Relaxed point defects in MgZn3TeS3 (Cmc21)

Each is one defect in a periodic cell, named by the atoms that it adds and removes. Nearby atoms may have rearranged, and its site needn't be the most stable one. Unless it was free, the lattice is the bulk crystal's, which may come from another functional.

Mg in place of one Te atom (Mg7S18Te5Zn18, charge -1, atomic moments summing to 0.5 μB), relaxed in r2SCAN+rVV10:
48
Lattice="-7.9381 0 6.5068 3.9691 -6.8856 6.5068 3.9691 6.8856 6.5068" pbc="T T T"
S 0.04 1.146 2.403
Zn 1.873 2.342 3.226
Mg 0.009 -1.205 3.255
S -1.819 2.403 5.503
S 1.993 -4.689 5.609
Te -3.888 -1.123 5.616
S 1.848 2.462 5.571
S 0.004 -1.28 5.713
Zn -3.864 1.434 6.203
Zn 1.836 -2.559 6.444
Zn -1.846 -2.52 6.473
Mg 0.013 1.039 6.479
Zn 2.082 5.319 6.591
Te 0.01 -5.778 8.642
S -1.977 -2.379 8.835
S 1.933 -2.414 8.803
Te -3.947 1.165 8.796
S -1.994 4.554 8.836
S -5.949 -2.405 8.865
Te 3.943 1.117 8.903
S -0.022 1.202 8.945
S 2.004 4.525 8.891
Zn -3.957 -1.361 9.475
Zn 3.934 -1.405 9.528
Zn 0 5.548 9.549
Zn -2.066 -4.558 9.668
Zn 2.097 -4.618 9.655
Mg -0.012 -1.159 9.713
Zn -1.878 2.408 9.739
Zn 1.833 2.385 9.837
Mg 3.922 -2.72 11.918
S -1.881 -4.459 12.021
Te -4.06 -1.133 12.072
S 1.962 2.26 12.113
S -2.102 2.43 12.091
S -0.219 -1.036 12.166
S -3.79 5.806 12.204
Zn 4.013 -0.26 12.848
Zn -4.065 1.39 12.808
Mg -3.869 -5.615 12.933
Zn -1.936 -2.339 13
Mg -0.093 1.312 12.95
Zn -2.033 4.552 13.043
Zn 1.863 -1.354 13.071
S -1.959 -2.367 15.338
S -0.004 1.186 15.434
Mg 0.018 -1.158 16.257
Zn -1.841 2.332 16.348

Mg in place of one Te atom (Mg7S18Te5Zn18, charge -3, atomic moments summing to 0.5 μB), loosely relaxed in r2SCAN+rVV10:
48
Lattice="-7.9381 0 6.5068 3.9691 -6.8856 6.5068 3.9691 6.8856 6.5068" pbc="T T T"
S 0.005 1.167 2.374
Mg 0.014 -1.169 3.242
Zn 1.825 2.399 3.172
S -1.839 2.254 5.5
S 1.85 2.311 5.504
S 2.035 -4.607 5.565
Te -3.896 -1.134 5.623
S 0.013 -1.303 5.696
Zn -3.887 1.408 6.207
Zn -1.846 -2.521 6.475
Zn 1.872 -2.523 6.477
Mg 0.022 0.981 6.487
Zn 1.885 5.399 6.681
Te 0.002 -5.74 8.572
S -5.941 -2.359 8.843
S -1.969 -2.366 8.845
S 1.954 -2.375 8.796
Te -3.952 1.192 8.808
Te 3.95 1.172 8.778
S -0.018 1.196 8.95
S -2.051 4.598 8.997
S 1.994 4.562 8.971
Zn -3.946 -1.341 9.489
Zn -0.011 5.64 9.535
Zn 2.022 -4.584 9.65
Zn -1.995 -4.578 9.692
Mg 0.03 -1.179 9.745
Zn -1.863 2.421 9.754
Zn 1.871 2.393 9.822
Zn 3.91 -1.278 9.896
S -1.899 -4.468 12.048
Mg 3.933 -2.875 11.972
Te -4.011 -1.135 12.074
S 1.966 2.272 12.101
S -2.012 2.402 12.099
S -0.127 -1.089 12.193
Zn 3.95 -0.357 12.229
S -3.858 5.768 12.262
Zn -4.033 1.416 12.725
Mg -3.902 -5.64 12.911
Zn -1.88 -2.328 13.013
Mg -0.022 1.236 12.976
Zn -2.051 4.55 13.011
Zn 2.038 -1.452 13.208
S -2.013 -2.321 15.324
S 0.002 1.195 15.465
Mg -0.088 -1.152 16.325
Zn -1.87 2.364 16.302

Zn in place of one S atom (Mg6S17Te6Zn19, charge +4), loosely relaxed in r2SCAN+rVV10:
48
Lattice="-7.9381 0 6.5068 3.9691 -6.8856 6.5068 3.9691 6.8856 6.5068" pbc="T T T"
S 0.02 1.349 2.64
Mg 0.08 -1.138 3.399
S -1.988 2.379 5.508
S 2.029 -4.551 5.641
Te -3.886 -1.215 5.592
S 0.045 -1.263 5.822
Zn -4.022 1.263 6.184
Zn -1.81 -2.498 6.527
Zn 1.912 -2.414 6.566
Mg -0.747 0.754 6.823
Zn 2.274 4.998 6.78
Te -0.214 -5.893 8.677
Te -3.798 1.091 8.813
Te 3.948 1.28 8.805
S -1.917 -2.395 8.862
S 2.012 -2.395 8.919
S -5.966 -2.336 8.919
S -2 4.479 8.917
S -0.007 1.163 9.044
Zn -5.887 2.412 8.985
S 2.059 4.6 8.962
Zn 4.003 -1.185 9.301
Zn -3.929 -1.439 9.447
Zn 1.729 -4.653 9.513
Zn -0.009 5.448 9.546
Zn 1.809 2.41 9.705
Zn -2.165 -4.498 9.799
Mg 0.008 -1.179 9.846
Zn -1.795 2.393 9.869
Zn 3.705 -3.541 10.641
Te -3.975 -1.204 12.043
S 2.007 2.315 12.016
S -1.94 -4.473 12.138
Te 4.067 -1.388 12.065
S -1.829 2.439 12.163
S 0.088 -1.155 12.283
S -3.83 5.774 12.293
Zn 3.988 1.414 12.637
Zn -1.796 -2.283 12.946
Zn -3.446 1.093 12.857
Mg -3.911 -5.648 13.013
Zn 1.819 -2.397 13.146
Mg 0.105 1.186 13.083
Zn -2.026 4.549 13.132
S -1.931 -2.241 15.323
S -0.032 1.212 15.54
Mg 0.065 -1.112 16.323
Zn -1.848 2.405 16.314

Zn in place of one S atom (Mg6S17Te6Zn19, charge -2), loosely relaxed in r2SCAN+rVV10:
48
Lattice="-7.9381 0 6.5068 3.9691 -6.8856 6.5068 3.9691 6.8856 6.5068" pbc="T T T"
S 0.044 1.176 2.398
Mg 0.054 -1.083 3.356
Zn 2.053 2.294 3.4
Te -3.962 -1.167 5.549
S -2.188 2.372 5.51
S 1.968 -4.47 5.578
Zn 1.245 2.69 5.635
S -0.055 -1.214 5.821
Zn -4.163 1.386 6.068
Mg 3.936 -5.666 6.471
Zn -1.889 -2.469 6.497
Zn 1.935 -2.293 6.482
Mg -0.366 1.116 6.672
Zn 2.676 4.108 6.922
Te -3.897 1.129 8.621
Te 3.938 1.14 8.708
Te 0.006 -5.72 8.776
S -5.985 -2.353 8.847
S -2.009 -2.386 8.847
S 2.008 -2.371 8.837
S -2.011 4.52 8.787
S -0.022 1.137 9.117
S 2.039 4.573 9.117
Zn -3.992 -1.328 9.512
Zn 4.016 -1.317 9.522
Zn -0.039 5.536 9.457
Zn -2.153 -4.551 9.697
Zn 2.18 -4.541 9.715
Zn -1.881 2.383 9.744
Mg 0.004 -1.235 9.753
Zn 1.916 2.321 9.793
S -2.132 -4.388 12.024
Te 4.196 -1.374 12.12
Te -4.043 -0.84 12.05
Zn -4.336 2.173 12.099
S 1.98 2.257 12.138
S -1.936 2.424 12.062
S 0.005 -1.197 12.209
S -3.895 5.816 12.202
Zn 4.017 1.205 12.657
Zn 1.92 -2.367 12.929
Zn -1.984 -2.219 12.956
Mg -0.054 1.144 12.977
Zn -2.096 4.564 12.995
S -1.985 -2.399 15.272
S -0.061 1.162 15.456
Zn -1.971 2.338 16.237
Mg -0.055 -1.217 16.253

Zn in place of one S atom (Mg6S17Te6Zn19, charge -4), loosely relaxed in r2SCAN+rVV10:
48
Lattice="-7.9381 0 6.5068 3.9691 -6.8856 6.5068 3.9691 6.8856 6.5068" pbc="T T T"
S 0.031 1.071 2.305
Mg 0.044 -1.138 3.334
Zn 1.969 2.332 3.408
Zn 0.794 3.111 5.293
S 2.007 -4.471 5.567
Te -4.021 -1.183 5.557
S -2.09 2.279 5.637
S -0.023 -1.28 5.811
Zn 2.594 1.63 5.789
Zn -4.115 1.349 6.119
Zn -1.923 -2.353 6.53
Zn 1.993 -2.321 6.498
Mg 0.088 1.09 6.67
Zn 2.582 3.977 6.657
Te -3.917 1.17 8.682
Te 3.933 1.181 8.672
S -5.97 -2.366 8.826
S -1.938 4.507 8.821
Te 0.118 -5.635 8.859
S -1.995 -2.353 8.881
S 2.068 -2.371 8.868
S 2.051 4.545 9.012
S -0.019 1.13 9.149
Zn 0.04 5.579 9.447
Zn -4.007 -1.301 9.52
Zn 4.073 -1.266 9.549
Zn -2.097 -4.552 9.71
Mg 0.054 -1.237 9.769
Zn 1.921 2.338 9.802
Zn -1.892 2.359 9.844
Zn 2.435 -4.476 9.886
S -2.084 -4.44 12.033
Te 4.086 -1.061 12.148
Te -3.974 -0.95 12.068
S -1.965 2.31 12.122
S -3.872 5.793 12.126
S 0.093 -1.217 12.211
S 1.937 2.399 12.153
Zn 3.95 1.421 12.741
Mg -3.985 -5.712 12.918
Zn -1.917 -2.24 12.906
Mg -0.028 1.156 12.944
Zn 2.004 -2.419 12.964
Zn -2.16 4.431 12.955
S -1.938 -2.311 15.214
S -0.006 1.179 15.439
Mg 0.002 -1.215 16.207
Zn -1.954 2.324 16.223

Zn in place of one S atom (Mg6S17Te6Zn19, charge +3, atomic moments summing to 0.5 μB), loosely relaxed in r2SCAN+rVV10:
48
Lattice="-7.9381 0 6.5068 3.9691 -6.8856 6.5068 3.9691 6.8856 6.5068" pbc="T T T"
S -0.055 1.144 2.422
Mg 0.032 -1.195 3.283
Zn 0.35 3.178 4.904
S -1.881 2.39 5.548
S 2.066 -4.514 5.591
Te -3.908 -1.148 5.567
S 0.026 -1.302 5.725
Zn -4.018 1.327 6.244
Zn -1.857 -2.461 6.5
Zn 1.909 -2.389 6.56
Zn 2.186 5.017 6.723
Mg -0.571 0.742 6.77
Te -0.072 -5.751 8.772
S -1.971 -2.364 8.828
Te 3.95 1.238 8.795
S -5.962 -2.356 8.856
S 1.973 -2.375 8.878
Te -3.932 1.182 8.854
S -1.995 4.5 8.883
S 1.983 4.549 8.899
S -0.034 1.14 9.048
Zn -3.961 -1.363 9.413
Zn 3.938 -1.274 9.355
Zn -6.112 2.362 9.397
Zn -0.031 5.537 9.497
Zn 2.017 -4.568 9.618
Zn -2.141 -4.494 9.748
Zn 1.815 2.373 9.698
Mg -0.015 -1.225 9.823
Zn -1.842 2.389 9.821
Te -3.981 -1.189 12.015
S 2.016 2.328 12.022
S -1.942 -4.487 12.078
Te 3.977 -1.166 12.058
S -1.819 2.431 12.13
S -3.893 5.701 12.199
S 0.019 -1.184 12.273
Zn 4.03 1.54 12.745
Zn -3.449 1.101 12.849
Mg -3.899 -5.703 12.941
Zn -1.858 -2.348 12.977
Mg 0.108 1.168 13.048
Zn 1.817 -2.352 13.105
Zn -2.046 4.554 13.067
S -2.007 -2.315 15.329
S -0.014 1.194 15.501
Mg 0 -1.156 16.234
Zn -1.849 2.393 16.267

Zn in place of one S atom (Mg6S17Te6Zn19, charge -1, atomic moments summing to 0.4 μB), relaxed in r2SCAN+rVV10:
48
Lattice="-7.9381 0 6.5068 3.9691 -6.8856 6.5068 3.9691 6.8856 6.5068" pbc="T T T"
S -0.161 1.101 2.267
Zn 1.666 2.333 3.092
Mg 0.003 -1.124 3.314
Zn 1.591 2.48 5.413
Te -3.91 -1.136 5.548
S -2.081 2.355 5.529
S 1.976 -4.454 5.567
S -0.034 -1.225 5.78
Zn -4.084 1.41 6.138
Zn 3.818 1.981 6.402
Zn -1.866 -2.442 6.526
Zn 1.939 -2.291 6.487
Mg -0.244 1.095 6.613
Zn 2.636 4.227 6.742
Te -4.039 1.222 8.723
Te -0.063 -5.728 8.772
S 1.972 -2.372 8.841
S -5.99 -2.331 8.836
S -2.009 4.504 8.809
S -2.041 -2.338 8.866
Te 3.92 1.119 8.904
S 2.007 4.537 8.986
S -0.083 1.18 9.078
Zn 3.99 -1.411 9.528
Zn -4.021 -1.263 9.51
Zn -0.038 5.536 9.464
Zn -2.171 -4.514 9.698
Zn 2.07 -4.548 9.703
Mg -0.015 -1.196 9.749
Zn -1.963 2.377 9.801
Zn 1.824 2.363 9.812
S -2.069 -4.387 12.021
Te 4.241 -1.411 12.127
Te -4.046 -0.82 12.077
S 2.011 2.284 12.145
S -1.92 2.413 12.134
S -3.857 5.778 12.147
S 0.063 -1.185 12.202
Zn 4.044 1.204 12.678
Mg -3.991 -5.674 12.867
Zn -1.953 -2.188 12.888
Zn 1.949 -2.387 12.961
Mg -0.001 1.151 13
Zn -2.031 4.583 12.987
S -2.012 -2.358 15.2
S -0.071 1.173 15.47
Mg -0.054 -1.225 16.201
Zn -1.927 2.395 16.241

Zn in place of one S atom (Mg6S17Te6Zn19, charge -3, atomic moments summing to 0.5 μB), loosely relaxed in r2SCAN+rVV10:
48
Lattice="-7.9381 0 6.5068 3.9691 -6.8856 6.5068 3.9691 6.8856 6.5068" pbc="T T T"
S 0.02 1.151 2.372
Mg 0.049 -1.089 3.356
Zn 2.01 2.369 3.387
Zn 1.176 2.781 5.535
S 1.97 -4.475 5.578
Te -3.985 -1.172 5.555
S -2.137 2.336 5.556
Zn 3.436 2.016 5.681
S -0.028 -1.237 5.826
Zn -4.133 1.38 6.084
Zn -1.899 -2.413 6.514
Zn 1.961 -2.323 6.506
Mg -0.194 1.109 6.682
Zn 2.638 4.099 6.852
Te -3.932 1.154 8.642
Te 3.927 1.147 8.715
Te 0.016 -5.708 8.771
S -5.989 -2.357 8.843
S -1.996 4.508 8.801
S -2.014 -2.377 8.866
S 2.033 -2.382 8.863
S -0.038 1.132 9.145
S 2.041 4.57 9.094
Zn -4.007 -1.312 9.512
Zn 4.048 -1.308 9.543
Zn -0.023 5.544 9.459
Zn -2.143 -4.564 9.696
Zn 2.197 -4.553 9.761
Mg 0.021 -1.243 9.752
Zn 1.903 2.331 9.801
Zn -1.911 2.368 9.784
S -2.104 -4.411 12.02
Te 4.202 -1.312 12.134
Te -4.022 -0.903 12.054
S 1.928 2.329 12.148
S -1.987 2.38 12.09
S 0.064 -1.202 12.196
S -3.877 5.831 12.174
Zn 3.952 1.24 12.627
Zn 1.973 -2.385 12.937
Zn -1.941 -2.215 12.905
Mg -3.996 -5.665 12.963
Mg -0.069 1.148 12.954
Zn -2.125 4.522 12.984
S -1.962 -2.334 15.212
S -0.059 1.169 15.438
Mg -0.043 -1.212 16.239
Zn -1.973 2.335 16.239

Zn in place of one Te atom (Mg6S18Te5Zn19, charge +2), loosely relaxed in r2SCAN+rVV10:
48
Lattice="-7.9381 0 6.5068 3.9691 -6.8856 6.5068 3.9691 6.8856 6.5068" pbc="T T T"
S 0.012 1.173 2.474
Zn 1.878 2.328 3.245
Mg 0.008 -1.169 3.27
S 2.043 -4.53 5.582
Te -3.986 -1.138 5.551
S -1.922 2.366 5.558
S 1.95 2.364 5.595
S -0.001 -1.214 5.737
Zn -3.944 1.364 6.212
Zn 1.873 -2.367 6.504
Zn -1.894 -2.341 6.514
Mg -0.001 1.133 6.529
Zn 2.317 4.375 6.572
Te 0 -5.754 8.765
S -5.979 -2.352 8.831
S -1.978 -2.369 8.846
Te -3.953 1.163 8.801
S -1.987 4.508 8.828
S 1.979 4.529 8.83
S 1.957 -2.39 8.871
Te 3.976 1.174 8.909
Zn 3.967 -1.359 9.008
S -0.028 1.179 8.988
Zn -3.974 -1.35 9.434
Zn -0.011 5.514 9.491
Zn 2.131 -4.554 9.725
Zn 1.807 2.364 9.731
Zn -2.116 -4.504 9.751
Mg -0.021 -1.166 9.759
Zn -1.878 2.348 9.789
S -1.961 -4.511 12.081
Te -3.938 -1.177 12.067
S -2.006 2.365 12.123
S 1.939 2.382 12.067
S 0.054 -1.172 12.239
S -4.006 5.72 12.214
Zn 3.963 -1.08 12.637
Zn -3.976 1.324 12.764
Zn 3.968 1.698 12.776
Mg -3.916 -5.706 13.031
Zn -1.828 -2.383 13.019
Mg -0.023 1.194 13.03
Zn -2.114 4.519 13.004
Zn 1.705 -2.513 13.066
S -1.959 -2.384 15.389
S 0.005 1.195 15.485
Zn -1.82 2.406 16.247
Mg 0.006 -1.144 16.25

Zn in place of one Te atom (Mg6S18Te5Zn19, charge -2), loosely relaxed in r2SCAN+rVV10:
48
Lattice="-7.9381 0 6.5068 3.9691 -6.8856 6.5068 3.9691 6.8856 6.5068" pbc="T T T"
S -0.025 1.184 2.431
Mg -0.027 -1.184 3.216
Zn 1.849 2.365 3.181
S 1.994 2.202 5.501
S 1.872 -4.563 5.597
Te -4.008 -1.099 5.576
S -1.94 2.45 5.611
S 0.03 -1.198 5.713
Zn -3.919 1.419 6.187
Zn 1.653 4.346 6.351
Mg 3.871 -5.741 6.45
Zn -1.874 -2.269 6.533
Mg -0.025 1.172 6.464
Zn 1.895 -2.436 6.551
Te 0.045 -5.685 8.682
S -5.949 -2.344 8.841
Te -3.937 1.166 8.802
Te 3.946 1.19 8.759
S 1.97 4.524 8.807
S -1.913 -2.356 8.876
S 2.133 -2.296 8.883
S -0.007 1.181 8.955
S -2.02 4.546 9.057
Zn -3.934 -1.345 9.471
Zn 0.025 5.599 9.46
Zn -2.046 -4.568 9.72
Zn 4.291 -1.287 9.704
Zn 1.845 2.412 9.744
Zn 2.089 -4.459 9.772
Mg 0.126 -1.177 9.777
Zn -1.853 2.36 9.803
Zn 3.957 -1.126 12
S -2.012 -4.56 12.065
Te -3.92 -1.228 12.06
S -1.954 2.36 12.137
S 1.806 2.53 12.08
S 0.154 -1.204 12.236
S -4.148 5.635 12.288
Zn 3.592 1.109 12.456
Zn -3.939 1.307 12.705
Zn -1.733 -2.385 12.903
Mg 0.01 1.128 13.021
Zn -2.194 4.555 12.992
Zn 2.291 -2.171 13.267
S -1.858 -2.417 15.222
S -0.019 1.188 15.506
Mg -0.072 -1.171 16.349
Zn -1.918 2.381 16.286

Zn in place of one Te atom (Mg6S18Te5Zn19, charge -4), loosely relaxed in r2SCAN+rVV10:
48
Lattice="-7.9381 0 6.5068 3.9691 -6.8856 6.5068 3.9691 6.8856 6.5068" pbc="T T T"
S -0.015 1.206 2.49
Mg -0.022 -1.163 3.286
Zn 1.876 2.393 3.276
Te -3.938 -1.187 5.373
S 2.048 -4.426 5.59
S -2.012 2.363 5.643
S 2.037 2.37 5.599
S -0.013 -1.086 5.768
Zn -3.96 1.228 6.196
Zn 1.969 4.702 6.426
Mg 3.924 -5.717 6.507
Zn -1.944 -2.285 6.519
Zn 1.838 -2.323 6.501
Mg 0.021 1.304 6.527
Zn -0.03 5.444 7.957
Te -0.002 -5.746 8.807
S 1.904 -2.391 8.807
Te -3.959 1.142 8.822
S -5.959 -2.365 8.876
S -1.999 -2.363 8.891
Te 3.958 1.03 8.892
S -2.131 4.493 8.937
S 2.083 4.488 8.942
S -0.001 1.229 9.018
Zn -3.983 -1.345 9.53
Zn -2.064 -4.57 9.77
Zn 2.033 -4.528 9.816
Mg 0.006 -1.152 9.75
Zn -1.883 2.43 9.844
Zn 3.909 -1.6 9.878
Zn 1.931 2.403 9.852
S -1.999 -4.553 12.123
Te -3.957 -1.136 12.113
Zn 4.019 -1.135 12.096
S -0.073 -1.175 12.195
S -1.922 2.353 12.196
S 1.977 2.433 12.18
S -3.862 5.716 12.288
Zn 4.005 1.124 12.55
Zn -3.946 1.387 12.846
Zn 2.054 -2.182 12.868
Zn -1.854 -2.407 13.017
Mg 0.081 1.141 13.024
Zn -1.957 4.58 13.017
S -1.993 -2.382 15.321
S -0.018 1.171 15.509
Mg -0.058 -1.21 16.341
Zn -1.921 2.34 16.278

Zn in place of one Te atom (Mg6S18Te5Zn19, charge +1, atomic moments summing to 0.5 μB), relaxed in r2SCAN+rVV10:
48
Lattice="-7.9381 0 6.5068 3.9691 -6.8856 6.5068 3.9691 6.8856 6.5068" pbc="T T T"
S 0.013 1.172 2.464
Mg 0 -1.179 3.263
Zn 1.878 2.31 3.272
S 1.987 -4.529 5.617
Te -4.009 -1.122 5.557
S 1.984 2.296 5.603
S -1.919 2.366 5.567
S -0.005 -1.206 5.742
Zn -3.947 1.368 6.212
Zn 1.859 -2.383 6.515
Zn -1.903 -2.313 6.537
Mg 0.016 1.137 6.53
Zn 2.001 4.425 6.483
Te 0.01 -5.724 8.718
Te -3.934 1.175 8.813
S -1.95 4.526 8.849
S 1.998 4.523 8.827
S -5.962 -2.357 8.856
S 1.981 -2.375 8.89
S -1.967 -2.35 8.876
Te 3.977 1.194 8.92
Zn 3.995 -1.343 9.035
S -0.013 1.185 8.998
Zn -3.966 -1.339 9.476
Zn 0.045 5.569 9.481
Zn 2.112 -4.563 9.72
Zn -2.071 -4.515 9.749
Mg 0.002 -1.157 9.779
Zn -1.858 2.368 9.807
Zn 1.805 2.408 9.772
S -1.972 -4.513 12.093
Te -3.92 -1.194 12.103
S -1.991 2.372 12.145
S 1.896 2.453 12.092
S -4.071 5.677 12.24
S 0.093 -1.174 12.26
Zn 4.042 -1.031 12.266
Zn 3.869 1.399 12.592
Zn -3.953 1.32 12.781
Mg -3.963 -5.728 13.004
Zn -1.799 -2.387 13.028
Mg 0.001 1.204 13.046
Zn -2.159 4.539 13.023
Zn 1.79 -2.496 13.087
S -1.939 -2.393 15.403
S 0.015 1.193 15.509
Mg 0.031 -1.152 16.288
Zn -1.811 2.401 16.302

Zn in place of one Te atom (Mg6S18Te5Zn19, charge -1, atomic moments summing to 0.5 μB), relaxed in r2SCAN+rVV10:
48
Lattice="-7.9381 0 6.5068 3.9691 -6.8856 6.5068 3.9691 6.8856 6.5068" pbc="T T T"
S -0.003 1.189 2.407
Mg -0.017 -1.162 3.21
Zn 1.833 2.41 3.193
S 1.943 2.299 5.53
S 1.995 -4.493 5.563
Te -4.058 -1.119 5.632
S -1.93 2.311 5.564
S 0.002 -1.235 5.691
Zn -3.961 1.402 6.211
Zn 1.915 -2.37 6.481
Zn -1.905 -2.328 6.522
Mg 0.01 1.088 6.476
Zn 1.354 4.286 6.641
Te 0.022 -5.71 8.723
S 2.006 -2.352 8.812
S -5.97 -2.331 8.825
Te -3.953 1.22 8.813
Te 3.95 1.218 8.753
S -1.953 -2.33 8.867
S -1.988 4.53 8.939
S 1.942 4.526 8.917
S -0.008 1.176 8.97
Zn -3.967 -1.305 9.456
Zn 4.008 -1.303 9.495
Zn -0.014 5.59 9.565
Zn -2.067 -4.517 9.726
Zn 2.108 -4.507 9.716
Mg 0.068 -1.176 9.812
Zn -1.844 2.379 9.817
Zn 1.846 2.374 9.79
Zn 3.955 -0.958 11.875
S -1.992 -4.503 12.072
Te -3.868 -1.181 12.056
S -1.945 2.372 12.144
S 1.92 2.433 12.113
S 0.316 -1.235 12.256
S -4.274 5.635 12.264
Zn 3.924 1.302 12.556
Zn -3.969 1.36 12.675
Mg -4.005 -5.761 12.937
Zn -1.653 -2.329 12.945
Mg 0.043 1.106 13.015
Zn -2.301 4.558 12.981
Zn 2.644 -2.589 13.204
S -1.958 -2.34 15.281
S -0.004 1.192 15.5
Zn -1.884 2.394 16.242
Mg -0.051 -1.174 16.317

Zn in place of one Te atom (Mg6S18Te5Zn19, charge -3, atomic moments summing to 0.5 μB), loosely relaxed in r2SCAN+rVV10:
48
Lattice="-7.9381 0 6.5068 3.9691 -6.8856 6.5068 3.9691 6.8856 6.5068" pbc="T T T"
S -0.006 1.206 2.489
Mg -0.022 -1.158 3.287
Zn 1.86 2.425 3.293
Te -3.915 -1.217 5.376
S 2.082 -4.445 5.578
S -2.01 2.335 5.607
S 1.979 2.473 5.62
S 0.001 -1.122 5.765
Zn -3.953 1.208 6.203
Zn -1.916 -2.354 6.5
Zn 1.861 -2.325 6.521
Mg 0.014 1.268 6.516
Zn 2.054 4.815 6.52
Zn -0.062 5.386 8.04
Te -0.009 -5.789 8.78
S 1.913 -2.39 8.829
Te 3.945 1.103 8.84
Te -3.989 1.158 8.82
S -5.972 -2.359 8.859
S -2.006 -2.373 8.872
S -2.158 4.471 8.933
S -0.012 1.208 9.009
S 2.047 4.499 8.953
Zn -3.991 -1.343 9.504
Zn -2.069 -4.562 9.753
Zn 2.039 -4.544 9.777
Mg -0.01 -1.172 9.761
Zn -1.891 2.398 9.828
Zn 1.893 2.387 9.835
Zn 3.851 -1.39 9.852
S -1.962 -4.525 12.109
Zn 3.994 -1.219 12.142
Te -3.962 -1.122 12.099
S -0.049 -1.199 12.218
S -1.934 2.337 12.177
S 2.044 2.33 12.16
S -3.833 5.737 12.282
Zn 4.137 1.144 12.596
Zn -3.998 1.417 12.779
Zn 2.012 -2.269 12.912
Mg -3.946 -5.699 13.018
Mg 0.069 1.129 13.017
Zn -1.941 4.557 13.005
Zn -1.863 -2.379 13.061
S -2.06 -2.333 15.374
S -0.018 1.175 15.501
Mg -0.075 -1.199 16.334
Zn -1.904 2.36 16.253

One interstitial Mg atom (Mg13S36Te12Zn36, charge +2), relaxed in r2SCAN+rVV10:
97
Lattice="0 0 13.0136 -11.9072 -6.8856 0 11.9072 -6.8856 0" pbc="T T T"
Zn 5.821 -9.23 0.022
Mg 3.967 -5.733 0.01
S 1.762 -9.377 2.232
S -2.082 -9.259 2.321
S -5.959 -9.119 2.282
Te 0.017 -5.718 2.277
Te 7.921 -5.693 2.304
Te -7.948 -5.65 2.279
S -1.924 -2.394 2.303
S 1.993 -2.39 2.329
S 5.894 -9.12 2.434
S -0.058 -12.639 2.467
S -3.981 -5.638 2.471
S 4.029 -5.774 2.553
Zn 8.07 -8.263 2.922
Zn -7.98 -8.161 2.932
Zn -0.119 -8.216 2.925
Mg 3.619 -8.233 3.105
Zn 1.797 -11.485 3.25
Zn 5.844 -4.283 3.172
Zn -1.853 -11.379 3.263
Mg -3.977 -7.988 3.256
Zn -5.843 -4.472 3.264
Zn -2.084 -4.525 3.256
Zn 2.097 -4.519 3.275
Mg 0.026 -1.204 3.255
Mg 5.896 -6.861 4.193
Te -7.935 -8.087 5.533
Te 0.014 -8.062 5.524
S 5.935 -4.61 5.546
S -1.948 -11.406 5.587
S 1.997 -11.426 5.575
Te 8.012 -8.091 5.584
S 4.043 -8.01 5.595
S -5.936 -4.529 5.591
S -2.003 -4.541 5.592
S 1.971 -4.518 5.595
S -3.959 -8.096 5.722
S 0.007 -1.192 5.726
Zn -7.92 -5.566 6.217
Zn -0.01 -5.562 6.219
Zn 8.016 -5.527 6.279
Mg 0.018 -12.605 6.515
Zn -2.084 -9.261 6.517
Zn 2.067 -9.298 6.497
Zn 5.845 -9.307 6.533
Zn -5.832 -9.226 6.521
Mg -3.973 -5.735 6.527
Zn 1.864 -2.371 6.522
Mg 3.877 -5.677 6.587
Zn -1.729 -2.463 6.577
S -5.945 -9.265 8.839
S -1.997 -9.255 8.839
S 2.012 -9.237 8.814
S 5.924 -9.23 8.845
Te -7.926 -5.709 8.805
Te -0.001 -5.711 8.805
Te 7.928 -5.711 8.842
S 1.977 -2.37 8.847
S -1.979 -2.359 8.868
S -0.013 -12.586 8.971
S -3.981 -5.684 8.99
S 3.956 -5.707 9.018
Zn -7.936 -8.226 9.448
Zn -0.002 -8.232 9.431
Zn 7.924 -8.231 9.471
Zn 1.857 -11.407 9.712
Mg -3.967 -8.048 9.742
Zn -1.853 -11.394 9.772
Mg 3.957 -8.058 9.801
Zn -5.838 -4.496 9.777
Zn -2.107 -4.526 9.767
Zn 2.087 -4.51 9.782
Zn 5.814 -4.512 9.776
Mg 0.015 -1.166 9.762
S 1.959 -11.446 12.047
Te -7.959 -8.056 12.045
Te -0.036 -8.065 12.025
S -1.991 -11.417 12.113
Te 7.929 -8.067 12.079
S -5.951 -4.492 12.124
S -1.996 -4.536 12.096
S 2.002 -4.539 12.119
S 5.925 -4.521 12.117
S -3.98 -8.057 12.21
S 0.002 -1.195 12.228
S 3.935 -8.089 12.28
Zn -0.001 -5.561 12.688
Zn -7.942 -5.542 12.684
Zn 7.918 -5.548 12.663
Zn 2.034 -9.302 12.913
Zn -5.842 -9.226 12.945
Mg -0.007 -12.614 13.002
Zn -2.135 -9.255 12.986
Mg -3.978 -5.706 13.005
Zn -1.849 -2.385 12.962
Zn 1.855 -2.381 13
